Relaxed crystal structures

BaAc2MgO5 (I4/mcm), relaxed in r2SCAN:
{"group": "I4/mcm", "cell": {"a": 7.135, "c": 11.735}, "sites": [["Ba", "4a", 0, 0, 0.25], ["Ac", "8h", 0.1752, 0.6752, 0], ["Mg", "4b", 0, 0.5, 0.25], ["O", "4c", 0, 0, 0], ["O", "16l", 0.3572, 0.8572, 0.1376]]}

BaLa2BeO5 (I4/mcm), relaxed in r2SCAN:
{"group": "I4/mcm", "cell": {"a": 6.874, "c": 10.695}, "sites": [["Ba", "4a", 0, 0, 0.25], ["La", "8h", 0.1751, 0.6751, 0], ["Be", "4b", 0, 0.5, 0.25], ["O", "4c", 0, 0, 0], ["O", "16l", 0.3688, 0.8688, 0.1456]]}

BaLa2CdO5 (I4/mcm), relaxed in r2SCAN:
{"group": "I4/mcm", "cell": {"a": 6.942, "c": 12.256}, "sites": [["Ba", "4a", 0, 0, 0.25], ["La", "8h", 0.1743, 0.6743, 0], ["Cd", "4b", 0, 0.5, 0.25], ["O", "4c", 0, 0, 0], ["O", "16l", 0.3454, 0.8454, 0.1275]]}

BaAc2ZnO5 (I4/mcm), relaxed in r2SCAN:
{"group": "I4/mcm", "cell": {"a": 7.132, "c": 11.665}, "sites": [["Ba", "4a", 0, 0, 0.25], ["Ac", "8h", 0.1738, 0.6738, 0], ["Zn", "4b", 0, 0.5, 0.25], ["O", "4c", 0, 0, 0], ["O", "16l", 0.3563, 0.8563, 0.1365]]}
